Relaxed structures: Ba5InAl5

In Ba5InAl5, one Al atom in 15 (4-fold site) was replaced by Ga, Cd or Sn. All runs used one cell of 33 atoms, in which the atoms and the lattice relaxed.

Ba5InAl5 (P-6m2), relaxed in r2SCAN+D3(BJ)-ATM:
{"group": "P-6m2", "cell": {"a": 6.055, "c": 11.27}, "sites": [["Al", "2g", 0, 0, 0.3267], ["Al", "3k", 0.1789, 0.3578, 0.5], ["Ba", "1a", 0, 0, 0], ["Ba", "2h", "1/3", "2/3", 0.2075], ["Ba", "2i", "2/3", "1/3", 0.3312], ["In", "1e", "2/3", "1/3", 0]]}

Ba5InAl5 (P-6m2), relaxed in HSE06:
{"group": "P-6m2", "cell": {"a": 6.107, "c": 11.292}, "sites": [["Al", "2g", 0, 0, 0.328], ["Al", "3k", 0.1801, 0.3603, 0.5], ["Ba", "1a", 0, 0, 0], ["Ba", "2h", "1/3", "2/3", 0.2081], ["Ba", "2i", "2/3", "1/3", 0.3329], ["In", "1e", "2/3", "1/3", 0]]}

Ba5InAl5 (P-6m2), relaxed in HSE03:
{"group": "P-6m2", "cell": {"a": 6.112, "c": 11.286}, "sites": [["Al", "2g", 0, 0, 0.3277], ["Al", "3k", 0.3604, 0.1802, 0.5], ["Ba", "1a", 0, 0, 0], ["Ba", "2h", "1/3", "2/3", 0.3329], ["Ba", "2i", "2/3", "1/3", 0.2079], ["In", "1c", "1/3", "2/3", 0]]}

Ga substituting for Al (4-fold site) in Ba5InAl5 (P-6m2), 1 in 15, relaxed in r2SCAN (doubtful: the cells may differ in a second way, such as a distortion that only some of them made, so their differences needn't come from the stated change):
{"group": "Amm2", "cell": {"a": 11.215, "b": 18.432, "c": 10.636}, "sites": [["Al", "4c", 0.3681, 0, 0.0029], ["Al", "4e", 0.5, 0.0791, 0.4205], ["Al", "4e", 0.5, 0.1047, 0.8951], ["Al", "4e", 0.5, 0.1704, 0.6695], ["Al", "4e", 0.5, 0.2495, 0.4095], ["Al", "8f", 0.3203, 0.1663, 0.4995], ["Ba", "2a", 0, 0, 0.0003], ["Ba", "4c", 0.2036, 0, 0.3432], ["Ba", "4c", 0.3318, 0, 0.6733], ["Ba", "4d", 0, 0.1661, 0.4994], ["Ba", "8f", 0.2021, 0.1725, 0.828], ["Ba", "8f", 0.3325, 0.1633, 0.1636], ["Ga", "2b", 0.5, 0, 0.2105], ["In", "2a", 0, 0, 0.6673], ["In", "4d", 0, 0.1667, 0.1656]]}

Ga substituting for Al (4-fold site) in Ba5InAl5 (P-6m2), 1 in 15, relaxed in PBEsol:
{"group": "Amm2", "cell": {"a": 11.088, "b": 17.96, "c": 10.38}, "sites": [["Al", "4c", 0.3298, 0, 0.0025], ["Al", "4e", 0.5, 0.0784, 0.414], ["Al", "4e", 0.5, 0.0922, 0.906], ["Al", "4e", 0.5, 0.1676, 0.6743], ["Al", "4e", 0.5, 0.2463, 0.9109], ["Al", "8f", 0.3184, 0.1666, 0.4995], ["Ba", "2a", 0, 0, 0.0011], ["Ba", "4c", 0.208, 0, 0.3331], ["Ba", "4c", 0.3315, 0, 0.6677], ["Ba", "4d", 0, 0.1662, 0.4996], ["Ba", "8f", 0.2067, 0.1671, 0.8332], ["Ba", "8f", 0.3325, 0.1658, 0.166], ["Ga", "2b", 0.5, 0, 0.1871], ["In", "2a", 0, 0, 0.6677], ["In", "4d", 0, 0.167, 0.1664]]}

Ga substituting for Al (4-fold site) in Ba5InAl5 (P-6m2), 1 in 15, relaxed in r2SCAN+D3(BJ)-ATM (doubtful: the cells may differ in a second way, such as a distortion that only some of them made, so their differences needn't come from the stated change):
{"group": "Amm2", "cell": {"a": 11.158, "b": 18.321, "c": 10.573}, "sites": [["Al", "4c", 0.3671, 0, 0.0029], ["Al", "4e", 0.5, 0.0793, 0.4205], ["Al", "4e", 0.5, 0.1046, 0.8952], ["Al", "4e", 0.5, 0.1704, 0.6691], ["Al", "4e", 0.5, 0.2493, 0.4097], ["Al", "8f", 0.3192, 0.1663, 0.4995], ["Ba", "2a", 0, 0, 0.0003], ["Ba", "4c", 0.2035, 0, 0.3426], ["Ba", "4c", 0.3316, 0, 0.673], ["Ba", "4d", 0, 0.1661, 0.4994], ["Ba", "8f", 0.202, 0.1722, 0.8283], ["Ba", "8f", 0.3323, 0.1635, 0.1638], ["Ga", "2b", 0.5, 0, 0.2102], ["In", "2a", 0, 0, 0.6675], ["In", "4d", 0, 0.1666, 0.1656]]}

Ga substituting for Al (4-fold site) in Ba5InAl5 (P-6m2), 1 in 15, relaxed in HSE06 (doubtful: the cells may differ in a second way, such as a distortion that only some of them made, so their differences needn't come from the stated change):
{"group": "Amm2", "cell": {"a": 11.197, "b": 18.462, "c": 10.656}, "sites": [["Al", "4c", 0.3659, 0, 0.0022], ["Al", "4e", 0.5, 0.0787, 0.4201], ["Al", "4e", 0.5, 0.1039, 0.8957], ["Al", "4e", 0.5, 0.1704, 0.6705], ["Al", "4e", 0.5, 0.2499, 0.9089], ["Al", "8f", 0.3203, 0.1664, 0.4995], ["Ba", "2a", 0, 0, 0.0003], ["Ba", "4c", 0.2032, 0, 0.3443], ["Ba", "4c", 0.333, 0, 0.6729], ["Ba", "4d", 0, 0.1663, 0.4996], ["Ba", "8f", 0.2022, 0.1727, 0.8276], ["Ba", "8f", 0.3335, 0.1634, 0.1637], ["Ga", "2b", 0.5, 0, 0.2087], ["In", "2a", 0, 0, 0.6664], ["In", "4d", 0, 0.167, 0.1663]]}

Ga substituting for Al (4-fold site) in Ba5InAl5 (P-6m2), 1 in 15, relaxed in HSE03 (doubtful: the cells may differ in a second way, such as a distortion that only some of them made, so their differences needn't come from the stated change):
{"group": "Amm2", "cell": {"a": 11.199, "b": 18.468, "c": 10.66}, "sites": [["Al", "4c", 0.3648, 0, 0.0021], ["Al", "4e", 0.5, 0.0786, 0.42], ["Al", "4e", 0.5, 0.1037, 0.8959], ["Al", "4e", 0.5, 0.1704, 0.6707], ["Al", "4e", 0.5, 0.2498, 0.9088], ["Al", "8f", 0.3202, 0.1664, 0.4995], ["Ba", "2a", 0, 0, 0.0004], ["Ba", "4c", 0.2039, 0, 0.3435], ["Ba", "4c", 0.333, 0, 0.6727], ["Ba", "4d", 0, 0.1663, 0.4996], ["Ba", "8f", 0.2028, 0.1723, 0.828], ["Ba", "8f", 0.3336, 0.1635, 0.1638], ["Ga", "2b", 0.5, 0, 0.2083], ["In", "2a", 0, 0, 0.6666], ["In", "4d", 0, 0.1671, 0.1663]]}

Cd substituting for Al (4-fold site) in Ba5InAl5 (P-6m2), 1 in 15, relaxed in r2SCAN (doubtful: the cells may differ in a second way, such as a distortion that only some of them made, so their differences needn't come from the stated change):
{"group": "Amm2", "cell": {"a": 11.234, "b": 18.456, "c": 10.707}, "sites": [["Al", "4c", 0.3632, 0, 0.9948], ["Al", "4e", 0.5, 0.0816, 0.4258], ["Al", "4e", 0.5, 0.1039, 0.8935], ["Al", "4e", 0.5, 0.1697, 0.6669], ["Al", "4e", 0.5, 0.2498, 0.4103], ["Al", "8f", 0.3189, 0.1675, 0.4995], ["Ba", "2a", 0, 0, 0.001], ["Ba", "4c", 0.2018, 0, 0.348], ["Ba", "4c", 0.3315, 0, 0.6713], ["Ba", "4d", 0, 0.1684, 0.5017], ["Ba", "8f", 0.2035, 0.1716, 0.8272], ["Ba", "8f", 0.3319, 0.1638, 0.1628], ["Cd", "2b", 0.5, 0, 0.2082], ["In", "2a", 0, 0, 0.6681], ["In", "4d", 0, 0.1661, 0.1701]]}

Cd substituting for Al (4-fold site) in Ba5InAl5 (P-6m2), 1 in 15, relaxed in PBEsol:
{"group": "Amm2", "cell": {"a": 11.138, "b": 17.975, "c": 10.39}, "sites": [["Al", "4c", 0.3201, 0, 0.9953], ["Al", "4e", 0.5, 0.0793, 0.4186], ["Al", "4e", 0.5, 0.0893, 0.9084], ["Al", "4e", 0.5, 0.1665, 0.6742], ["Al", "4e", 0.5, 0.2452, 0.912], ["Al", "8f", 0.3181, 0.1673, 0.4996], ["Ba", "2a", 0, 0, 0.9979], ["Ba", "4c", 0.205, 0, 0.3363], ["Ba", "4c", 0.3305, 0, 0.6658], ["Ba", "4d", 0, 0.1688, 0.5013], ["Ba", "8f", 0.2071, 0.166, 0.8328], ["Ba", "8f", 0.3316, 0.167, 0.1666], ["Cd", "2b", 0.5, 0, 0.1803], ["In", "2a", 0, 0, 0.6648], ["In", "4d", 0, 0.1654, 0.1685]]}

Cd substituting for Al (4-fold site) in Ba5InAl5 (P-6m2), 1 in 15, relaxed in r2SCAN+D3(BJ)-ATM (doubtful: the cells may differ in a second way, such as a distortion that only some of them made, so their differences needn't come from the stated change):
{"group": "Amm2", "cell": {"a": 11.189, "b": 18.33, "c": 10.623}, "sites": [["Al", "4c", 0.3609, 0, 0.995], ["Al", "4e", 0.5, 0.0819, 0.4261], ["Al", "4e", 0.5, 0.1035, 0.894], ["Al", "4e", 0.5, 0.1694, 0.6663], ["Al", "4e", 0.5, 0.2497, 0.4112], ["Al", "8f", 0.3175, 0.1675, 0.4994], ["Ba", "2a", 0, 0, 0.0004], ["Ba", "4c", 0.2011, 0, 0.347], ["Ba", "4c", 0.331, 0, 0.6708], ["Ba", "4d", 0, 0.1685, 0.5016], ["Ba", "8f", 0.203, 0.171, 0.8278], ["Ba", "8f", 0.3317, 0.164, 0.1631], ["Cd", "2b", 0.5, 0, 0.2075], ["In", "2a", 0, 0, 0.6678], ["In", "4d", 0, 0.1657, 0.1696]]}

Cd substituting for Al (4-fold site) in Ba5InAl5 (P-6m2), 1 in 15, relaxed in HSE06 (doubtful: the cells may differ in a second way, such as a distortion that only some of them made, so their differences needn't come from the stated change):
{"group": "Amm2", "cell": {"a": 11.211, "b": 18.493, "c": 10.724}, "sites": [["Al", "4c", 0.3582, 0, 0.9942], ["Al", "4e", 0.5, 0.0801, 0.4252], ["Al", "4e", 0.5, 0.1022, 0.8952], ["Al", "4e", 0.5, 0.1695, 0.6689], ["Al", "4e", 0.5, 0.2487, 0.9093], ["Al", "8f", 0.32, 0.1675, 0.4993], ["Ba", "2a", 0, 0, 0.0009], ["Ba", "4c", 0.202, 0, 0.3477], ["Ba", "4c", 0.3325, 0, 0.6708], ["Ba", "4d", 0, 0.1687, 0.5022], ["Ba", "8f", 0.204, 0.1713, 0.8275], ["Ba", "8f", 0.3328, 0.1643, 0.1629], ["Cd", "2b", 0.5, 0, 0.2045], ["In", "2a", 0, 0, 0.6674], ["In", "4d", 0, 0.1664, 0.1709]]}

Cd substituting for Al (4-fold site) in Ba5InAl5 (P-6m2), 1 in 15, relaxed in HSE03 (doubtful: the cells may differ in a second way, such as a distortion that only some of them made, so their differences needn't come from the stated change):
{"group": "Amm2", "cell": {"a": 11.211, "b": 18.496, "c": 10.728}, "sites": [["Al", "4c", 0.3563, 0, 0.994], ["Al", "4e", 0.5, 0.08, 0.4248], ["Al", "4e", 0.5, 0.1018, 0.8956], ["Al", "4e", 0.5, 0.1694, 0.6695], ["Al", "4e", 0.5, 0.2485, 0.9091], ["Al", "8f", 0.3201, 0.1675, 0.4993], ["Ba", "2a", 0, 0, 0.001], ["Ba", "4c", 0.2024, 0, 0.347], ["Ba", "4c", 0.3325, 0, 0.6705], ["Ba", "4d", 0, 0.1686, 0.5021], ["Ba", "8f", 0.2046, 0.171, 0.8279], ["Ba", "8f", 0.3328, 0.1645, 0.1631], ["Cd", "2b", 0.5, 0, 0.2035], ["In", "2a", 0, 0, 0.6673], ["In", "4d", 0, 0.1663, 0.1709]]}

Sn substituting for Al (4-fold site) in Ba5InAl5 (P-6m2), 1 in 15, relaxed in r2SCAN (doubtful):
{"group": "Amm2", "cell": {"a": 11.35, "b": 18.25, "c": 10.605}, "sites": [["Al", "4c", 0.328, 0, 0.9926], ["Al", "4e", 0.5, 0.0799, 0.4233], ["Al", "4e", 0.5, 0.0923, 0.9033], ["Al", "4e", 0.5, 0.1676, 0.6746], ["Al", "4e", 0.5, 0.2456, 0.9103], ["Al", "8f", 0.3231, 0.1677, 0.4996], ["Ba", "2a", 0, 0, 0.001], ["Ba", "4c", 0.2028, 0, 0.3361], ["Ba", "4c", 0.3304, 0, 0.6668], ["Ba", "4d", 0, 0.1671, 0.5007], ["Ba", "8f", 0.2058, 0.1672, 0.8324], ["Ba", "8f", 0.3308, 0.1661, 0.1659], ["In", "2a", 0, 0, 0.6673], ["In", "4d", 0, 0.1662, 0.169], ["Sn", "2b", 0.5, 0, 0.1865]]}

Sn substituting for Al (4-fold site) in Ba5InAl5 (P-6m2), 1 in 15, relaxed in PBEsol:
{"group": "Amm2", "cell": {"a": 11.149, "b": 17.938, "c": 10.416}, "sites": [["Al", "4c", 0.3183, 0, 0.993], ["Al", "4e", 0.5, 0.08, 0.4226], ["Al", "4e", 0.5, 0.0899, 0.9058], ["Al", "4e", 0.5, 0.1675, 0.6742], ["Al", "4e", 0.5, 0.2455, 0.9113], ["Al", "8f", 0.3175, 0.1676, 0.4995], ["Ba", "2a", 0, 0, 0.0015], ["Ba", "4c", 0.2034, 0, 0.3352], ["Ba", "4c", 0.3304, 0, 0.6666], ["Ba", "4d", 0, 0.1669, 0.5005], ["Ba", "8f", 0.2059, 0.167, 0.8324], ["Ba", "8f", 0.3308, 0.1664, 0.1662], ["In", "2a", 0, 0, 0.6678], ["In", "4d", 0, 0.1666, 0.1688], ["Sn", "2b", 0.5, 0, 0.1821]]}

Sn substituting for Al (4-fold site) in Ba5InAl5 (P-6m2), 1 in 15, relaxed in r2SCAN+D3(BJ)-ATM:
{"group": "Amm2", "cell": {"a": 11.307, "b": 18.125, "c": 10.532}, "sites": [["Al", "4c", 0.3266, 0, 0.9927], ["Al", "4e", 0.5, 0.0802, 0.4234], ["Al", "4e", 0.5, 0.0918, 0.9037], ["Al", "4e", 0.5, 0.1676, 0.674], ["Al", "4e", 0.5, 0.2458, 0.9108], ["Al", "8f", 0.3221, 0.1676, 0.4996], ["Ba", "2a", 0, 0, 0.0012], ["Ba", "4c", 0.2028, 0, 0.3358], ["Ba", "4c", 0.3299, 0, 0.6667], ["Ba", "4d", 0, 0.167, 0.5007], ["Ba", "8f", 0.2059, 0.1671, 0.8324], ["Ba", "8f", 0.3304, 0.1662, 0.1659], ["In", "2a", 0, 0, 0.6674], ["In", "4d", 0, 0.1661, 0.1692], ["Sn", "2b", 0.5, 0, 0.1858]]}

Sn substituting for Al (4-fold site) in Ba5InAl5 (P-6m2), 1 in 15, relaxed in HSE06:
{"group": "Amm2", "cell": {"a": 11.33, "b": 18.271, "c": 10.613}, "sites": [["Al", "4c", 0.3258, 0, 0.9927], ["Al", "4e", 0.5, 0.0792, 0.4222], ["Al", "4e", 0.5, 0.0915, 0.9041], ["Al", "4e", 0.5, 0.1675, 0.6756], ["Al", "4e", 0.5, 0.2449, 0.91], ["Al", "8f", 0.3233, 0.1676, 0.4995], ["Ba", "2a", 0, 0, 0.0023], ["Ba", "4c", 0.2031, 0, 0.3359], ["Ba", "4c", 0.3318, 0, 0.6668], ["Ba", "4d", 0, 0.1665, 0.5004], ["Ba", "8f", 0.2059, 0.1672, 0.8324], ["Ba", "8f", 0.3321, 0.1663, 0.1658], ["In", "2a", 0, 0, 0.6683], ["In", "4d", 0, 0.1665, 0.169], ["Sn", "2b", 0.5, 0, 0.1848]]}

Sn substituting for Al (4-fold site) in Ba5InAl5 (P-6m2), 1 in 15, relaxed in HSE03:
{"group": "Amm2", "cell": {"a": 11.329, "b": 18.284, "c": 10.621}, "sites": [["Al", "4c", 0.3255, 0, 0.9925], ["Al", "4e", 0.5, 0.0792, 0.4223], ["Al", "4e", 0.5, 0.0915, 0.9042], ["Al", "4e", 0.5, 0.1675, 0.6756], ["Al", "4e", 0.5, 0.2449, 0.91], ["Al", "8f", 0.3229, 0.1676, 0.4995], ["Ba", "2a", 0, 0, 0.0018], ["Ba", "4c", 0.2033, 0, 0.336], ["Ba", "4c", 0.3318, 0, 0.6668], ["Ba", "4d", 0, 0.1668, 0.5007], ["Ba", "8f", 0.2062, 0.1672, 0.8324], ["Ba", "8f", 0.3321, 0.1663, 0.1659], ["In", "2a", 0, 0, 0.6681], ["In", "4d", 0, 0.1665, 0.1691], ["Sn", "2b", 0.5, 0, 0.1848]]}
